Relaxed structures: Pmc21 ScAlN2(010) [wurtzite (10-10)] on I23 Bi12SiO20(100)

6 cells of ScAlN2(010) on 1 of Bi12SiO20(100), with [100] along [001]; the film is strained by +2.1% and +1.1% in the plane and −1.5% along its normal. The learned potential PET-MAD placed the film on the substrate, for up to three pairs of terminations. DFT then relaxed up to 6 Å on each side of the interface, with the rest of the substrate held and the rest of the film rigid, and the same atoms of each slab alone.

The interface (48 Al, 48 Bi, 96 N, 80 O, 48 Sc and 4 Si atoms), relaxed in r2SCAN+rVV10:
324
Lattice="10.0701 0 0 0 10.0701 0 0 0 56" pbc="T T F"
O 1.05 0.925 6.782
O 9.021 9.145 6.787
Bi 1.942 2.804 7.486
Bi 8.13 7.266 7.49
O 3.871 2.192 7.558
O 6.205 7.884 7.561
Si 0.003 10.068 7.602
Bi 8.55 3.182 7.875
Bi 1.527 6.895 7.878
O 6.724 2.287 8.05
O 3.35 7.792 8.051
O 9.204 1.03 8.572
O 0.873 9.037 8.577
O 2.469 4.995 8.693
O 7.609 5.076 8.695
Bi 5.146 3.193 9.139
Bi 4.928 6.878 9.137
Bi 3.289 0.095 9.202
Bi 6.779 9.98 9.2
O 1.922 2.064 9.492
O 8.147 8.005 9.496
O 9.557 3.497 9.807
O 0.516 6.58 9.81
O 4.959 1.317 10.077
O 5.113 8.755 10.076
Bi 0.151 1.693 10.744
O 6.861 3.217 10.727
O 3.216 6.858 10.721
Bi 9.917 8.382 10.743
Bi 8.045 4.952 10.767
Bi 2.028 5.126 10.764
O 7.594 0.161 11.16
O 2.476 9.911 11.162
O 4.025 4.117 11.599
O 6.045 5.954 11.602
Bi 6.794 1.828 12.393
O 1.341 2.559 12.406
O 8.729 7.511 12.406
Bi 3.276 8.242 12.393
Si 5.035 5.035 12.539
Bi 3.276 1.828 12.685
O 8.729 2.559 12.672
O 1.341 7.511 12.672
Bi 6.794 8.242 12.685
O 5.988 4.082 13.492
O 4.082 5.988 13.492
O 2.476 0.133 13.88
O 7.594 9.937 13.88
Bi 1.828 4.889 14.298
Bi 8.242 5.181 14.298
Bi 9.924 1.759 14.367
Bi 0.146 8.312 14.367
O 3.048 3.048 14.526
O 7.022 7.022 14.526
O 5.168 1.341 15.015
O 4.902 8.729 15.015
O 0.133 3.695 15.098
O 9.937 6.376 15.098
O 8.083 1.987 15.587
O 1.987 8.083 15.587
Bi 4.889 3.276 15.746
Bi 5.181 6.794 15.746
Bi 6.863 0.146 15.816
Bi 3.207 9.924 15.816
O 7.511 4.902 16.234
O 2.559 5.168 16.234
O 0.953 0.953 16.621
O 9.117 9.117 16.621
O 3.695 2.476 17.441
Bi 8.312 3.207 17.428
Bi 1.759 6.863 17.428
O 6.376 7.594 17.441
Si 0 0 17.574
O 6.376 2.476 17.707
Bi 1.759 3.207 17.72
Bi 8.311 6.863 17.72
O 3.695 7.594 17.707
O 9.117 0.953 18.527
O 0.953 9.117 18.527
O 2.559 4.902 18.915
O 7.511 5.168 18.915
Bi 3.207 0.146 19.333
Bi 6.863 9.924 19.333
Bi 5.181 3.276 19.402
Bi 4.889 6.794 19.402
O 1.987 1.987 19.561
O 8.083 8.083 19.561
O 4.902 1.341 20.133
O 9.937 3.695 20.05
O 0.133 6.376 20.05
O 5.168 8.729 20.133
O 7.022 3.048 20.622
O 3.048 7.022 20.622
Bi 0.146 1.759 20.781
Bi 9.924 8.311 20.781
Bi 8.242 4.889 20.851
Bi 1.828 5.181 20.851
O 2.429 9.831 21.228
O 7.543 0.083 21.299
O 4.127 4.018 21.508
O 5.884 6.056 21.515
O 1.383 2.853 22.192
Si 4.953 5.081 22.441
O 8.679 7.566 22.438
Bi 3.325 8.135 22.441
Bi 6.803 1.822 22.472
Bi 3.128 1.769 22.597
Bi 6.815 8.371 22.58
O 1.367 7.702 22.983
O 8.661 2.489 23.14
O 3.87 5.936 23.314
O 6.027 4.268 23.394
O 1.696 0.629 23.899
O 7.392 9.985 23.898
O 4.574 0.414 24.348
Bi 0.324 9.095 24.301
O 3.315 3.022 24.409
Bi 1.945 4.596 24.547
Bi 5.637 3.311 25.23
Bi 9.141 2.189 25.329
O 6.17 7.697 25.33
Bi 6.109 9.878 25.652
O 0.458 3.667 25.819
Bi 2.835 0.803 25.944
O 7.748 3.646 25.887
Bi 8.054 6.777 26.029
O 1.563 8.949 25.972
Bi 4.089 6.834 26.156
O 5.48 5.014 26.316
O 8.663 8.779 26.41
O 2.794 4.773 26.46
O 4.167 9.118 26.616
Sc 1.122 4.473 27.867
Sc 7.76 4.027 28.01
Sc 0.994 9.104 28.013
N 1.104 1.224 28.103
N 4.367 1.585 28.14
Sc 4.313 4.295 28.082
N 7.762 6.338 28.11
N 7.814 1.573 28.153
N 1.015 6.525 28.206
Sc 7.901 9.525 28.176
N 4.359 6.507 28.285
Sc 4.378 9.544 28.538
Al 2.637 1.92 29.028
Al 6.085 1.93 29.009
Al 9.567 1.881 28.976
N 9.52 3.783 29.041
Al 6.109 6.908 29.027
N 6.063 3.801 29.127
Al 2.64 6.919 29.122
Al 9.447 6.869 29.066
N 6.201 8.788 29.137
N 2.63 3.805 29.154
N 2.627 8.781 29.236
N 9.428 8.756 29.235
N 2.728 1.25 30.8
N 6.087 1.221 30.756
N 9.466 1.265 30.783
Al 9.453 4.363 30.844
N 9.412 6.24 30.817
N 6.097 6.287 30.79
Al 2.7 4.391 30.92
Al 6.088 4.401 30.896
N 2.717 6.271 30.869
Al 6.149 9.412 30.929
Al 9.463 9.449 30.941
Al 2.661 9.437 30.965
Sc 4.417 1.788 31.837
Sc 7.771 1.795 31.827
N 4.408 3.95 31.805
N 7.763 3.937 31.79
N 1.032 3.952 31.822
N 4.418 9.001 31.786
N 7.785 8.997 31.837
Sc 1.052 1.814 31.861
Sc 1.021 6.812 31.865
Sc 4.412 6.829 31.852
Sc 7.766 6.822 31.857
N 1.031 8.983 31.858
N 1.052 1.443 33.949
N 4.409 1.443 33.949
N 7.766 1.443 33.949
Sc 1.051 4.306 33.913
Sc 4.408 4.306 33.913
Sc 7.765 4.306 33.913
N 1.052 6.478 33.949
N 4.409 6.478 33.949
N 7.766 6.478 33.949
Sc 1.051 9.341 33.913
Sc 4.408 9.341 33.913
Sc 7.765 9.341 33.913
Al 2.73 1.867 34.852
Al 6.087 1.867 34.852
Al 9.444 1.867 34.852
Al 2.73 6.902 34.852
Al 6.087 6.902 34.852
Al 9.444 6.902 34.852
N 2.731 3.749 34.97
N 6.087 3.749 34.97
N 9.444 3.749 34.97
N 2.731 8.784 34.97
N 6.087 8.784 34.97
N 9.444 8.784 34.97
N 2.73 1.233 36.612
N 6.087 1.233 36.612
N 9.443 1.233 36.612
N 2.73 6.268 36.612
N 6.087 6.268 36.612
N 9.443 6.268 36.612
Al 2.731 4.385 36.731
Al 6.088 4.385 36.731
Al 9.444 4.385 36.731
Al 2.731 9.42 36.731
Al 6.088 9.42 36.731
Al 9.444 9.42 36.731
N 1.052 3.964 37.634
N 4.409 3.964 37.634
N 7.766 3.964 37.634
N 1.052 8.999 37.634
N 4.409 8.999 37.634
N 7.766 8.999 37.634
Sc 1.051 1.787 37.671
Sc 4.408 1.787 37.671
Sc 7.765 1.787 37.671
Sc 1.051 6.822 37.671
Sc 4.408 6.822 37.671
Sc 7.765 6.822 37.671
Sc 1.051 4.306 39.742
Sc 4.408 4.306 39.742
Sc 7.765 4.306 39.742
Sc 1.051 9.341 39.742
Sc 4.408 9.341 39.742
Sc 7.765 9.341 39.742
N 1.052 1.443 39.778
N 4.409 1.443 39.778
N 7.766 1.443 39.778
N 1.052 6.478 39.778
N 4.409 6.478 39.778
N 7.766 6.478 39.778
Al 2.73 1.867 40.681
Al 6.087 1.867 40.681
Al 9.444 1.867 40.681
Al 2.73 6.902 40.681
Al 6.087 6.902 40.681
Al 9.444 6.902 40.681
N 2.731 3.749 40.799
N 6.087 3.749 40.799
N 9.444 3.749 40.799
N 2.731 8.784 40.799
N 6.087 8.784 40.799
N 9.444 8.784 40.799
N 2.73 1.233 42.441
N 6.087 1.233 42.441
N 9.443 1.233 42.441
N 2.73 6.268 42.441
N 6.087 6.268 42.441
N 9.443 6.268 42.441
Al 2.731 4.385 42.56
Al 6.088 4.385 42.56
Al 9.444 4.385 42.56
Al 2.731 9.42 42.56
Al 6.088 9.42 42.56
Al 9.444 9.42 42.56
Sc 1.051 1.787 43.499
Sc 4.408 1.787 43.499
Sc 7.765 1.787 43.499
N 1.052 3.964 43.463
N 4.409 3.964 43.463
N 7.766 3.964 43.463
Sc 1.051 6.822 43.499
Sc 4.408 6.822 43.499
Sc 7.765 6.822 43.499
N 1.052 8.999 43.463
N 4.409 8.999 43.463
N 7.766 8.999 43.463
N 1.05 1.438 45.603
N 4.407 1.438 45.603
N 7.764 1.438 45.603
Sc 1.051 4.306 45.564
Sc 4.408 4.306 45.564
Sc 7.765 4.306 45.564
N 1.05 6.473 45.603
N 4.407 6.473 45.603
N 7.764 6.473 45.603
Sc 1.051 9.341 45.564
Sc 4.408 9.341 45.564
Sc 7.765 9.341 45.564
Al 2.728 1.873 46.475
Al 6.085 1.873 46.475
Al 9.441 1.873 46.475
Al 2.728 6.908 46.475
Al 6.085 6.908 46.475
Al 9.441 6.908 46.475
N 2.729 3.745 46.592
N 6.086 3.745 46.592
N 9.442 3.745 46.592
N 2.729 8.78 46.592
N 6.086 8.78 46.592
N 9.442 8.78 46.592
N 2.728 1.222 48.255
N 6.085 1.222 48.255
N 9.442 1.222 48.255
N 2.728 6.257 48.255
N 6.085 6.257 48.255
N 9.442 6.257 48.255
Al 2.728 4.336 48.397
Al 6.085 4.336 48.397
Al 9.441 4.336 48.397
Al 2.728 9.371 48.397
Al 6.085 9.371 48.397
Al 9.441 9.371 48.397
Sc 1.049 1.839 49.207
Sc 4.405 1.839 49.207
Sc 7.762 1.839 49.207
N 1.049 3.863 49.195
N 4.406 3.863 49.195
N 7.763 3.863 49.195
Sc 1.049 6.875 49.207
Sc 4.405 6.875 49.207
Sc 7.762 6.875 49.207
N 1.049 8.898 49.195
N 4.406 8.898 49.195
N 7.763 8.898 49.195

The strained slab of Pmc21 ScAlN2(010) [wurtzite (10-10)] alone (48 Al, 96 N and 48 Sc atoms), relaxed in r2SCAN+rVV10:
192
Lattice="10.0701 0 0 0 10.0701 0 0 0 34.56" pbc="T T F"
Sc 1.087 4.325 6.746
Sc 4.443 4.325 6.746
Sc 7.8 4.325 6.746
Sc 1.087 9.36 6.746
Sc 4.443 9.36 6.746
Sc 7.8 9.36 6.746
N 1.087 1.317 6.792
N 4.443 1.317 6.792
N 7.8 1.317 6.792
N 1.087 6.352 6.792
N 4.443 6.352 6.792
N 7.8 6.352 6.792
Al 2.765 1.8 7.587
Al 6.122 1.8 7.587
Al 9.478 1.8 7.587
Al 2.765 6.835 7.587
Al 6.122 6.835 7.587
Al 9.478 6.835 7.587
N 2.765 3.728 7.717
N 6.121 3.728 7.717
N 9.478 3.728 7.717
N 2.765 8.763 7.717
N 6.121 8.763 7.717
N 9.478 8.763 7.717
N 2.765 1.216 9.393
N 6.122 1.216 9.393
N 9.478 1.216 9.393
N 2.765 6.251 9.393
N 6.122 6.251 9.393
N 9.478 6.251 9.393
Al 2.765 4.376 9.503
Al 6.122 4.376 9.503
Al 9.478 4.376 9.503
Al 2.765 9.411 9.503
Al 6.122 9.411 9.503
Al 9.478 9.411 9.503
Sc 1.087 1.769 10.424
Sc 4.444 1.769 10.424
Sc 7.8 1.769 10.424
N 1.087 3.93 10.383
N 4.443 3.93 10.383
N 7.8 3.93 10.383
Sc 1.087 6.804 10.424
Sc 4.444 6.804 10.424
Sc 7.8 6.804 10.424
N 1.087 8.965 10.383
N 4.443 8.965 10.383
N 7.8 8.965 10.383
N 1.089 1.421 12.523
N 4.445 1.421 12.523
N 7.802 1.421 12.523
Sc 1.087 4.284 12.487
Sc 4.444 4.284 12.487
Sc 7.801 4.284 12.487
N 1.089 6.456 12.523
N 4.445 6.456 12.523
N 7.802 6.456 12.523
Sc 1.087 9.319 12.487
Sc 4.444 9.319 12.487
Sc 7.801 9.319 12.487
Al 2.766 1.845 13.426
Al 6.123 1.845 13.426
Al 9.48 1.845 13.426
Al 2.766 6.88 13.426
Al 6.123 6.88 13.426
Al 9.48 6.88 13.426
N 2.767 3.727 13.544
N 6.123 3.727 13.544
N 9.48 3.727 13.544
N 2.767 8.762 13.544
N 6.123 8.762 13.544
N 9.48 8.762 13.544
N 2.766 1.211 15.186
N 6.123 1.211 15.186
N 9.479 1.211 15.186
N 2.766 6.246 15.186
N 6.123 6.246 15.186
N 9.479 6.246 15.186
Al 2.767 4.363 15.305
Al 6.124 4.363 15.305
Al 9.481 4.363 15.305
Al 2.767 9.398 15.305
Al 6.124 9.398 15.305
Al 9.481 9.398 15.305
Sc 1.087 1.765 16.244
Sc 4.444 1.765 16.244
Sc 7.801 1.765 16.244
N 1.088 3.942 16.208
N 4.445 3.942 16.208
N 7.802 3.942 16.208
Sc 1.087 6.8 16.244
Sc 4.444 6.8 16.244
Sc 7.801 6.8 16.244
N 1.088 8.977 16.208
N 4.445 8.977 16.208
N 7.802 8.977 16.208
Sc 1.087 4.284 18.316
Sc 4.444 4.284 18.316
Sc 7.801 4.284 18.316
Sc 1.087 9.319 18.316
Sc 4.444 9.319 18.316
Sc 7.801 9.319 18.316
N 1.089 1.421 18.352
N 4.445 1.421 18.352
N 7.802 1.421 18.352
N 1.089 6.456 18.352
N 4.445 6.456 18.352
N 7.802 6.456 18.352
Al 2.766 1.845 19.255
Al 6.123 1.845 19.255
Al 9.48 1.845 19.255
Al 2.766 6.88 19.255
Al 6.123 6.88 19.255
Al 9.48 6.88 19.255
N 2.767 3.727 19.372
N 6.123 3.727 19.372
N 9.48 3.727 19.372
N 2.767 8.762 19.372
N 6.123 8.762 19.372
N 9.48 8.762 19.372
N 2.766 1.211 21.014
N 6.123 1.211 21.014
N 9.479 1.211 21.014
N 2.766 6.246 21.014
N 6.123 6.246 21.014
N 9.479 6.246 21.014
Al 2.767 4.363 21.134
Al 6.124 4.363 21.134
Al 9.481 4.363 21.134
Al 2.767 9.398 21.134
Al 6.124 9.398 21.134
Al 9.481 9.398 21.134
N 1.088 3.942 22.037
N 4.445 3.942 22.037
N 7.802 3.942 22.037
N 1.088 8.977 22.037
N 4.445 8.977 22.037
N 7.802 8.977 22.037
Sc 1.087 1.765 22.073
Sc 4.444 1.765 22.073
Sc 7.801 1.765 22.073
Sc 1.087 6.8 22.073
Sc 4.444 6.8 22.073
Sc 7.801 6.8 22.073
Sc 1.087 4.284 24.138
Sc 4.444 4.284 24.138
Sc 7.801 4.284 24.138
Sc 1.087 9.319 24.138
Sc 4.444 9.319 24.138
Sc 7.801 9.319 24.138
N 1.087 1.416 24.177
N 4.443 1.416 24.177
N 7.8 1.416 24.177
N 1.087 6.451 24.177
N 4.443 6.451 24.177
N 7.8 6.451 24.177
Al 2.764 1.85 25.049
Al 6.121 1.85 25.049
Al 9.477 1.85 25.049
Al 2.764 6.885 25.049
Al 6.121 6.885 25.049
Al 9.477 6.885 25.049
N 2.765 3.723 25.165
N 6.122 3.723 25.165
N 9.479 3.723 25.165
N 2.765 8.758 25.165
N 6.122 8.758 25.165
N 9.479 8.758 25.165
N 2.764 1.2 26.829
N 6.121 1.2 26.829
N 9.478 1.2 26.829
N 2.764 6.235 26.829
N 6.121 6.235 26.829
N 9.478 6.235 26.829
Al 2.764 4.314 26.971
Al 6.121 4.314 26.971
Al 9.478 4.314 26.971
Al 2.764 9.349 26.971
Al 6.121 9.349 26.971
Al 9.478 9.349 26.971
Sc 1.085 1.817 27.781
Sc 4.442 1.817 27.781
Sc 7.798 1.817 27.781
N 1.085 3.841 27.769
N 4.442 3.841 27.769
N 7.799 3.841 27.769
Sc 1.085 6.852 27.781
Sc 4.442 6.852 27.781
Sc 7.798 6.852 27.781
N 1.085 8.876 27.769
N 4.442 8.876 27.769
N 7.799 8.876 27.769

The interface (48 Al, 48 Bi, 96 N, 80 O, 48 Sc and 4 Si atoms), relaxed in r2SCAN+rVV10:
324
Lattice="10.0701 0 0 0 10.0701 0 0 0 56" pbc="T T F"
O 3.43 5.036 6.99
O 6.629 5.035 6.982
Bi 5.091 3.385 7.431
Bi 4.966 6.693 7.431
Bi 3.247 0.26 7.487
Bi 6.817 9.823 7.482
O 2.206 2.104 7.807
O 7.863 7.978 7.793
O 9.871 3.733 7.931
O 0.202 6.356 7.914
O 5.116 8.808 8.145
O 4.95 1.27 8.153
Bi 8.121 4.931 8.492
Bi 1.935 5.154 8.498
O 6.984 3.032 8.627
O 3.082 7.051 8.625
Bi 0.284 1.905 8.739
Bi 9.781 8.179 8.732
O 7.598 0.174 9.352
O 2.467 9.903 9.355
O 4.301 3.952 9.462
O 5.77 6.122 9.458
Bi 6.812 1.932 10.458
O 1.314 2.554 10.506
Si 5.035 5.039 10.474
O 8.752 7.517 10.497
Bi 3.257 8.147 10.459
Bi 3.248 1.754 10.762
O 8.755 2.581 10.758
O 1.312 7.495 10.753
Bi 6.82 8.319 10.763
O 6.081 4.226 11.426
O 3.986 5.856 11.419
O 2.44 0.165 11.987
O 7.633 9.905 11.988
Bi 9.924 1.759 12.433
Bi 1.828 4.889 12.364
Bi 8.242 5.181 12.364
Bi 0.146 8.312 12.433
O 3.048 3.048 12.592
O 7.022 7.022 12.592
O 5.168 1.341 13.081
O 4.902 8.729 13.081
O 0.133 3.695 13.164
O 9.937 6.376 13.164
O 8.083 1.987 13.653
O 1.987 8.083 13.653
Bi 4.889 3.276 13.812
Bi 5.181 6.794 13.812
Bi 6.863 0.146 13.882
Bi 3.207 9.924 13.882
O 7.511 4.902 14.3
O 2.559 5.168 14.299
O 0.953 0.953 14.687
O 9.117 9.117 14.687
O 3.695 2.476 15.507
Bi 8.312 3.207 15.494
Bi 1.759 6.863 15.494
O 6.376 7.594 15.507
Si 0 0 15.64
O 6.376 2.476 15.773
Bi 1.759 3.207 15.786
Bi 8.311 6.863 15.786
O 3.695 7.594 15.773
O 9.117 0.953 16.593
O 0.953 9.117 16.593
O 2.559 4.902 16.981
O 7.511 5.168 16.981
Bi 3.207 0.146 17.399
Bi 6.863 9.924 17.399
Bi 5.181 3.276 17.468
Bi 4.889 6.794 17.468
O 1.987 1.987 17.627
O 8.083 8.083 17.627
O 9.937 3.695 18.116
O 0.133 6.376 18.116
O 4.902 1.341 18.199
O 5.168 8.729 18.199
O 7.022 3.048 18.688
O 3.048 7.022 18.688
Bi 0.146 1.759 18.847
Bi 9.924 8.311 18.847
Bi 8.242 4.889 18.916
Bi 1.828 5.181 18.916
O 7.594 0.133 19.335
O 2.476 9.937 19.335
O 4.082 4.082 19.722
O 5.988 5.988 19.722
Bi 6.794 1.828 20.529
O 1.341 2.559 20.542
O 8.729 7.511 20.542
Bi 3.276 8.242 20.529
Si 5.035 5.035 20.675
Bi 3.276 1.828 20.821
O 8.729 2.559 20.808
O 1.341 7.511 20.808
Bi 6.794 8.242 20.821
O 5.971 4.08 21.64
O 4.073 5.965 21.631
O 2.562 0.037 21.954
O 7.573 9.986 22.047
Bi 9.815 1.848 22.528
Bi 1.867 4.864 22.538
Bi 8.287 5.271 22.537
Bi 0.242 8.282 22.471
O 3.014 3.005 22.697
O 7.139 7.114 22.685
O 5.124 1.38 22.911
O 4.968 8.67 23.036
O 0.13 3.723 23.334
O 9.992 6.396 23.295
O 2.125 7.889 23.684
O 7.893 2.131 23.846
Bi 4.89 3.266 23.789
Bi 6.689 0.195 23.907
Bi 5.281 6.782 23.922
Bi 3.251 9.818 23.908
O 1.04 0.397 24.168
O 2.749 5.061 24.441
O 7.497 5.077 24.461
O 8.743 9.402 24.819
Si 0.056 0.019 25.377
O 4.058 2.016 25.535
Bi 8.147 3.414 25.647
Bi 2.033 6.765 25.557
O 6.292 7.887 25.565
O 3.962 7.388 25.781
Bi 8.27 7.532 25.993
Bi 2.25 2.819 26.134
O 9.947 1.41 26.172
O 6.126 3.367 26.243
O 0.616 8.881 26.295
Sc 5.048 8.146 27.534
Sc 5.625 1.703 27.633
Sc 5.725 4.783 27.764
N 2.445 4.774 27.906
N 2.412 1.657 28.029
Sc 0.252 4.901 28.021
N 7.814 4.928 28.029
N 7.677 8.212 27.962
Sc 0.2 1.504 28.139
N 7.676 1.586 28.076
N 2.778 8.219 28.144
Sc 0.72 8.324 28.215
N 4.997 9.999 28.712
Al 3.099 6.464 28.84
N 4.996 6.481 28.807
Al 7.996 9.906 28.833
Al 3.119 10.005 28.798
Al 3.058 3.249 28.935
N 4.974 3.229 28.916
Al 8.095 6.61 28.928
Al 8.064 3.222 28.965
N 10.003 6.579 29.029
N 9.94 3.276 29.099
N 9.897 9.893 29.122
N 2.453 6.524 30.614
Al 5.559 6.586 30.637
N 7.441 6.598 30.648
Al 5.541 9.927 30.58
N 7.409 9.905 30.613
N 2.444 9.97 30.584
N 2.444 3.232 30.685
Al 5.562 3.214 30.715
N 7.432 3.232 30.7
Al 0.562 3.239 30.819
Al 0.575 6.548 30.79
Al 0.56 9.952 30.813
N 5.136 1.525 31.6
N 5.15 4.911 31.616
Sc 2.977 8.254 31.631
N 5.101 8.256 31.563
Sc 3.007 1.535 31.69
Sc 7.971 1.517 31.666
N 0.092 1.55 31.663
N 0.088 4.908 31.671
Sc 3.023 4.902 31.71
Sc 7.987 4.916 31.696
N 0.141 8.244 31.651
Sc 8.007 8.269 31.67
Sc 0.454 1.543 33.735
Sc 5.489 1.543 33.735
Sc 0.454 4.899 33.735
Sc 5.489 4.899 33.735
Sc 0.454 8.256 33.735
Sc 5.489 8.256 33.735
N 2.627 1.544 33.771
N 7.662 1.544 33.771
N 2.627 4.901 33.771
N 7.662 4.901 33.771
N 2.627 8.257 33.771
N 7.662 8.257 33.771
Al 3.051 3.222 34.674
Al 8.086 3.222 34.674
Al 3.051 6.578 34.674
Al 8.086 6.578 34.674
Al 3.051 9.935 34.674
Al 8.086 9.935 34.674
N 4.933 3.222 34.791
N 9.968 3.222 34.791
N 4.933 6.579 34.791
N 9.968 6.579 34.791
N 4.933 9.935 34.791
N 9.968 9.935 34.791
N 2.417 3.221 36.434
N 7.452 3.221 36.434
N 2.417 6.578 36.434
N 7.452 6.578 36.434
N 2.417 9.935 36.434
N 7.452 9.935 36.434
Al 0.533 3.223 36.553
Al 5.568 3.223 36.553
Al 0.533 6.579 36.553
Al 5.568 6.579 36.553
Al 0.533 9.936 36.553
Al 5.568 9.936 36.553
N 0.113 1.544 37.456
Sc 2.97 1.543 37.492
N 5.148 1.544 37.456
Sc 8.005 1.543 37.492
N 0.113 4.9 37.456
Sc 2.97 4.899 37.492
N 5.148 4.9 37.456
Sc 8.005 4.899 37.492
N 0.113 8.257 37.456
Sc 2.97 8.256 37.492
N 5.148 8.257 37.456
Sc 8.005 8.256 37.492
Sc 0.454 1.543 39.563
N 2.627 1.544 39.6
Sc 5.489 1.543 39.563
N 7.662 1.544 39.6
Sc 0.454 4.899 39.563
N 2.627 4.901 39.6
Sc 5.489 4.899 39.563
N 7.662 4.901 39.6
Sc 0.454 8.256 39.563
N 2.627 8.257 39.6
Sc 5.489 8.256 39.563
N 7.662 8.257 39.6
Al 3.051 3.222 40.502
Al 8.086 3.222 40.502
Al 3.051 6.578 40.502
Al 8.086 6.578 40.502
Al 3.051 9.935 40.502
Al 8.086 9.935 40.502
N 4.933 3.222 40.62
N 9.968 3.222 40.62
N 4.933 6.579 40.62
N 9.968 6.579 40.62
N 4.933 9.935 40.62
N 9.968 9.935 40.62
N 2.417 3.221 42.262
N 7.452 3.221 42.262
N 2.417 6.578 42.262
N 7.452 6.578 42.262
N 2.417 9.935 42.262
N 7.452 9.935 42.262
Al 0.533 3.223 42.381
Al 5.568 3.223 42.381
Al 0.533 6.579 42.381
Al 5.568 6.579 42.381
Al 0.533 9.936 42.381
Al 5.568 9.936 42.381
N 0.113 1.544 43.285
Sc 2.97 1.543 43.321
N 5.148 1.544 43.285
Sc 8.005 1.543 43.321
N 0.113 4.9 43.285
Sc 2.97 4.899 43.321
N 5.148 4.9 43.285
Sc 8.005 4.899 43.321
N 0.113 8.257 43.285
Sc 2.97 8.256 43.321
N 5.148 8.257 43.285
Sc 8.005 8.256 43.321
Sc 0.455 1.543 45.385
N 2.622 1.542 45.425
Sc 5.49 1.543 45.385
N 7.657 1.542 45.425
Sc 0.455 4.899 45.385
N 2.622 4.899 45.425
Sc 5.49 4.899 45.385
N 7.657 4.899 45.425
Sc 0.455 8.256 45.385
N 2.622 8.255 45.425
Sc 5.49 8.256 45.385
N 7.657 8.255 45.425
Al 3.056 3.22 46.297
Al 8.091 3.22 46.297
Al 3.056 6.576 46.297
Al 8.091 6.576 46.297
Al 3.056 9.933 46.297
Al 8.091 9.933 46.297
N 4.929 3.22 46.413
N 9.964 3.22 46.413
N 4.929 6.577 46.413
N 9.964 6.577 46.413
N 4.929 9.934 46.413
N 9.964 9.934 46.413
N 2.406 3.22 48.077
N 7.441 3.22 48.077
N 2.406 6.576 48.077
N 7.441 6.576 48.077
N 2.406 9.933 48.077
N 7.441 9.933 48.077
Al 0.485 3.22 48.219
Al 5.52 3.22 48.219
Al 0.485 6.576 48.219
Al 5.52 6.576 48.219
Al 0.485 9.933 48.219
Al 5.52 9.933 48.219
N 0.012 1.541 49.016
Sc 3.023 1.54 49.028
N 5.047 1.541 49.016
Sc 8.058 1.54 49.028
N 0.012 4.898 49.016
Sc 3.023 4.897 49.028
N 5.047 4.898 49.016
Sc 8.058 4.897 49.028
N 0.012 8.254 49.016
Sc 3.023 8.254 49.028
N 5.047 8.254 49.016
Sc 8.058 8.254 49.028
